Relaxed structures: BaHf0.75Ti0.25O3/BaSn0.75Ge0.25O3 on BaSn0.75Ge0.25O3(001)

Each layer is strained to the substrate's lattice, and an alloy is one ordered cell. In a superlattice, the layers' middles were held while the interfaces relaxed.

Bulk BaHf0.75Ti0.25O3, strained in its (001) plane, started from a⁻a⁻c⁻ tilts (BaHf0.75Ti0.25O3), relaxed in r2SCAN:
{"group": "P-1", "cell": {"a": 5.767, "b": 5.767, "c": 8.33, "alpha": 90.0, "beta": 90.0, "gamma": 90.0}, "sites": [["Ba", "2i", 0, 0.5, 0.2549], ["Ba", "2i", 0.5, 0, 0.2549], ["Hf", "1a", 0, 0, 0], ["Hf", "1b", 0, 0, 0.5], ["Hf", "1e", 0.5, 0.5, 0], ["O", "2i", 0, 0.9997, 0.7484], ["O", "2i", 0.2346, 0.2659, 0.9998], ["O", "2i", 0.2544, 0.7411, 0.4999], ["O", "2i", 0.2589, 0.2544, 0.5001], ["O", "2i", 0.2659, 0.7654, 0.0001], ["O", "2i", 0.5, 0.4997, 0.2579], ["Ti", "1h", 0.5, 0.5, 0.5]]}

Bulk BaSn0.75Ge0.25O3, strained in its (001) plane, started from a⁻a⁻c⁻ tilts (BaSn0.75Ge0.25O3), relaxed in r2SCAN:
{"group": "P4/m", "cell": {"a": 5.767, "c": 8.152}, "sites": [["Ba", "4i", 0, 0.5, 0.256], ["Ge", "1d", 0.5, 0.5, 0.5], ["O", "2g", 0, 0, 0.252], ["O", "2h", 0.5, 0.5, 0.2634], ["O", "4j", 0.2503, 0.2511, 0], ["O", "4k", 0.2589, 0.741, 0.5], ["Sn", "1a", 0, 0, 0], ["Sn", "1b", 0, 0, 0.5], ["Sn", "1c", 0.5, 0.5, 0]]}

A superlattice of the two layers (24 Ba, 3 Ge, 8 Hf, 72 O, 10 Sn and 3 Ti atoms), relaxed in r2SCAN:
120
Lattice="5.767 0 0 0 5.767 0 -0.0002 0.0001 49.3979" pbc="T T T"
O 1.451 1.451 0.023
O 4.316 1.451 0.023
Sn 2.884 2.883 0.017
O 1.451 4.317 0.023
O 4.316 4.317 0.023
Hf 0 5.766 0.022
O 0.001 0 2.097
Ba 2.883 -0.001 2.125
Ba 0 2.882 2.125
O 2.883 2.884 2.164
O 1.486 1.471 4.169
O 4.296 1.486 4.169
Ti 2.884 2.883 4.163
O 1.472 4.281 4.169
O 4.281 4.295 4.169
Hf 0 5.766 4.172
O 0 0 6.236
Ba 2.883 0 6.207
Ba 0 2.883 6.207
O 2.884 2.883 6.18
Hf 0 0 8.329
O 4.237 1.357 8.329
O 1.357 1.53 8.329
Hf 2.884 2.883 8.329
O 4.41 4.237 8.329
O 1.53 4.41 8.329
O 0 0 10.425
Ba 2.884 0 10.452
Ba 0 2.883 10.452
O 2.883 2.884 10.478
Hf 0 0 12.494
O 1.493 1.467 12.494
O 4.3 1.493 12.494
Ti 2.884 2.883 12.494
O 1.467 4.274 12.494
O 4.274 4.3 12.494
Ba 2.883 0 14.535
Ba 0 2.884 14.535
O 2.884 2.883 14.51
O 0 0 14.563
O 4.239 1.358 16.657
O 1.358 1.528 16.657
Hf 2.883 2.883 16.657
O 4.409 4.238 16.657
O 1.528 4.409 16.657
Hf 0 5.766 16.657
Ba -0.001 2.883 18.782
O 2.883 2.882 18.806
O -0.001 5.766 18.754
Ba 2.883 5.766 18.782
O 1.486 1.472 20.814
O 4.294 1.485 20.814
Ti 2.883 2.883 20.816
O 1.472 4.28 20.813
O 4.281 4.294 20.813
Hf -0.001 5.766 20.816
O 2.883 2.883 22.826
Ba 2.883 0 22.867
Ba 0 2.883 22.867
O 0 5.766 22.887
Sn 0 0 24.94
O 1.443 1.447 24.938
O 4.32 1.443 24.938
Sn 2.883 2.883 24.949
O 1.447 4.324 24.938
O 4.324 4.32 24.938
O 0 0 26.998
Ba 2.883 0 27.031
Ba 0 2.883 27.031
O 2.883 2.883 27.092
Sn 0 0 29.019
O 1.494 1.493 29.019
O 4.273 1.494 29.019
Ge 2.883 2.883 29.021
O 1.493 4.273 29.019
O 4.273 4.273 29.019
O 2.884 2.883 30.949
O 0 0 31.04
Ba 2.883 0 31.008
Ba 0 2.883 31.008
Sn 0 0 33.095
O 1.443 1.448 33.095
O 4.319 1.444 33.095
Sn 2.883 2.884 33.095
O 1.448 4.324 33.095
O 4.323 4.319 33.095
O 0 0 35.149
Ba 2.883 0 35.182
Ba 0 2.884 35.182
O 2.883 2.884 35.242
Sn 0 0 37.171
O 1.494 1.493 37.171
O 4.274 1.494 37.17
Ge 2.883 2.884 37.171
O 1.493 4.273 37.171
O 4.273 4.274 37.17
O 2.884 2.884 39.099
O 0 0 39.192
Ba 2.883 0 39.159
Ba 0 2.884 39.159
Sn 0 0 41.245
O 1.444 1.447 41.246
O 4.32 1.445 41.246
Sn 2.883 2.883 41.246
O 1.446 4.323 41.246
O 4.322 4.32 41.246
O 0 0 43.298
Ba 2.883 0 43.33
Ba 0 2.884 43.33
O 2.883 2.883 43.39
Sn -0.001 0 45.317
O 1.495 1.493 45.323
O 4.273 1.496 45.323
Ge 2.883 2.883 45.321
O 1.493 4.272 45.323
O 4.271 4.274 45.323
O 2.883 2.884 47.246
O -0.001 0.001 47.335
Ba 0 2.882 47.299
Ba 2.883 5.766 47.299
